Relaxed point defects in Pt5MgSb (P4/mmm)

Each is one defect in a periodic cell, named by the atoms that it adds and removes. Nearby atoms may have rearranged, and its site needn't be the most stable one. Unless it was free, the lattice is the bulk crystal's, which may come from another functional.

One Pt vacancy (Mg8Pt39Sb8), relaxed in r2SCAN:
55
Lattice="0 -7.9092 7.5838 -7.9092 0 7.5838 -15.8183 -15.8183 15.1676" pbc="T T T"
Pt -1.962 -3.945 5.637
Pt -3.955 -1.977 5.618
Pt -3.928 -7.906 7.594
Mg -5.921 -5.932 7.572
Mg -5.935 -2.004 7.571
Pt -7.909 -9.864 9.535
Pt -9.892 -7.897 9.543
Pt -5.927 -7.897 9.543
Pt -7.909 -5.932 9.549
Pt -9.892 -3.967 9.543
Pt -3.955 -9.886 9.556
Sb -11.859 -7.896 11.38
Sb -7.909 -7.896 11.382
Sb -11.859 -3.968 11.38
Sb -7.909 -3.967 11.382
Pt -7.909 -9.921 13.147
Pt -9.896 -11.867 13.195
Pt -5.923 -11.867 13.195
Pt -11.864 -9.886 13.202
Pt -9.872 -7.919 13.221
Pt -5.947 -7.919 13.221
Pt -11.831 -5.932 13.228
Pt -7.909 -5.932 13.262
Pt -7.909 -15.792 15.149
Pt -7.909 -11.89 15.149
Pt -15.818 -15.832 15.198
Pt -11.89 -15.815 15.178
Mg -13.911 -13.841 15.241
Mg -9.897 -13.841 15.156
Pt -15.818 -11.85 15.198
Pt -11.89 -11.867 15.178
Mg -13.844 -9.86 15.155
Mg -9.883 -9.913 15.155
Pt -15.818 -17.818 17.119
Pt -11.864 -17.796 17.14
Pt -17.764 -15.852 17.131
Pt -13.873 -15.852 17.131
Pt -11.905 -13.841 17.128
Pt -17.764 -11.83 17.131
Pt -13.873 -11.83 17.131
Sb -15.818 -15.775 18.913
Sb -15.818 -11.907 18.913
Sb -19.778 -15.805 18.964
Sb -19.778 -11.877 18.964
Pt -15.818 -17.761 20.731
Pt -15.818 -13.841 20.729
Pt -13.856 -19.763 20.804
Pt -17.805 -15.815 20.778
Pt -13.832 -15.815 20.778
Pt -19.805 -13.841 20.812
Mg -17.793 -17.769 22.738
Mg -17.726 -21.75 22.825
Pt -19.747 -19.776 22.762
Pt -19.732 -21.75 24.712
Pt -21.745 -19.785 24.711
